Relaxed surfaces of TiRu7O16 (Immm)

Miller indices refer to the conventional cell with roughly a = 6.4 Å, b = 6.4 Å, c = 12.4 Å. A slab's termination, or an adsorbate's site, needn't be the most stable one. Unless it was free, the lattice is the bulk crystal's, which may come from another functional.

A (100) slab with H2O added as an adsorbate (H2O49Ru21Ti3, net moment 10.6 μB), relaxed in r2SCAN with the first 44 atoms held:
75
Lattice="6.4056 0 0 0 12.3246 0 0 0 23.638" pbc="T T F"
O 0 6.162 6.136
O 0 0 6.169
O 0 3.103 6.153
O 0 9.222 6.153
O 1.977 4.681 7.217
O 4.429 4.681 7.217
O 1.977 7.643 7.217
O 4.429 7.643 7.217
Ru 0 1.546 7.285
O 1.98 1.554 7.303
O 4.425 1.554 7.303
Ru 0 4.631 7.263
Ru 0 7.694 7.263
Ru 0 10.779 7.285
O 1.98 10.771 7.303
O 4.425 10.771 7.303
Ru 3.203 0 7.47
Ru 3.203 3.127 7.477
Ti 3.203 6.162 7.521
Ru 3.203 9.197 7.477
O 0 0 8.608
O 0 3.091 8.626
O 0 6.162 8.624
O 0 9.234 8.626
O 3.203 0 9.32
O 3.203 3.07 9.322
O 3.203 6.162 9.308
O 3.203 9.254 9.322
Ti 0 0 10.569
O 1.263 1.502 10.569
Ru 3.203 1.542 10.569
O 5.142 1.502 10.569
Ru 0 3.062 10.569
O 1.259 4.616 10.569
Ru 3.203 4.606 10.569
O 5.147 4.616 10.569
Ru 0 6.162 10.569
O 1.259 7.708 10.569
Ru 3.203 7.719 10.569
O 5.147 7.708 10.569
Ru 0 9.262 10.569
O 1.263 10.823 10.569
Ru 3.203 10.783 10.569
O 5.142 10.823 10.569
O 3.208 0.006 11.811
O 3.202 3.072 11.817
O 3.222 6.16 11.815
O 3.226 9.245 11.838
O 6.38 0.015 12.533
O 6.396 3.104 12.514
O 6.37 6.168 12.515
O 6.381 9.226 12.515
Ti 3.204 6.171 13.599
Ru 3.191 0.016 13.657
Ru 3.197 3.139 13.661
Ru 3.169 9.226 13.717
O 1.97 1.569 13.826
O 4.418 1.568 13.846
O 1.95 7.617 13.831
O 1.947 10.805 13.769
Ru 6.388 10.792 13.826
Ru 6.397 1.563 13.854
Ru 6.4 4.636 13.885
O 1.972 4.697 13.914
O 4.424 4.686 13.937
Ru 6.387 7.686 13.87
O 4.413 10.784 13.853
O 4.403 7.653 13.974
O 0.002 0.017 14.949
O 0.004 3.122 14.999
O 0.001 6.167 15.018
O 0.075 9.209 15.004
H 1.752 9.251 15.798
O 2.74 9.302 15.838
H 3.043 8.516 16.307

A (100) slab with NH3 added as an adsorbate (H3NO48Ru21Ti3, net moment 10.7 μB), relaxed in r2SCAN with the first 44 atoms held:
76
Lattice="6.4056 0 0 0 12.3246 0 0 0 23.638" pbc="T T F"
O 0 6.162 6.136
O 0 0 6.169
O 0 3.103 6.153
O 0 9.222 6.153
O 1.977 4.681 7.217
O 4.429 4.681 7.217
O 1.977 7.643 7.217
O 4.429 7.643 7.217
Ru 0 1.546 7.285
O 1.98 1.554 7.303
O 4.425 1.554 7.303
Ru 0 4.631 7.263
Ru 0 7.694 7.263
Ru 0 10.779 7.285
O 1.98 10.771 7.303
O 4.425 10.771 7.303
Ru 3.203 0 7.47
Ru 3.203 3.127 7.477
Ti 3.203 6.162 7.521
Ru 3.203 9.197 7.477
O 0 0 8.608
O 0 3.091 8.626
O 0 6.162 8.624
O 0 9.234 8.626
O 3.203 0 9.32
O 3.203 3.07 9.322
O 3.203 6.162 9.308
O 3.203 9.254 9.322
Ti 0 0 10.569
O 1.263 1.502 10.569
Ru 3.203 1.542 10.569
O 5.142 1.502 10.569
Ru 0 3.062 10.569
O 1.259 4.616 10.569
Ru 3.203 4.606 10.569
O 5.147 4.616 10.569
Ru 0 6.162 10.569
O 1.259 7.708 10.569
Ru 3.203 7.719 10.569
O 5.147 7.708 10.569
Ru 0 9.262 10.569
O 1.263 10.823 10.569
Ru 3.203 10.783 10.569
O 5.142 10.823 10.569
O 3.195 3.077 11.834
O 3.199 6.165 11.813
O 3.203 9.252 11.817
O 3.2 12.322 11.807
O 0.007 3.089 12.518
O 0.009 6.159 12.516
O 0.003 9.221 12.517
O 0.007 12.311 12.537
Ti 3.206 6.152 13.596
Ru 3.211 3.1 13.74
Ru 3.206 9.179 13.662
Ru 3.207 12.301 13.652
Ru 0.006 1.53 13.841
O 1.98 1.527 13.849
O 4.44 1.521 13.824
O 1.983 10.753 13.839
O 4.431 10.753 13.834
Ru 0.007 4.633 13.869
O 1.982 4.686 13.919
O 4.439 4.695 13.886
O 1.98 7.632 13.933
O 4.432 7.629 13.928
Ru 0.004 7.685 13.885
Ru 0.004 10.761 13.856
O 6.392 3.108 14.999
O 0.004 6.153 15.018
O 0.002 9.206 15
O 0.002 12.306 14.968
N 3.353 3.091 15.875
H 4.35 3.091 16.085
H 2.915 2.273 16.283
H 2.918 3.915 16.277
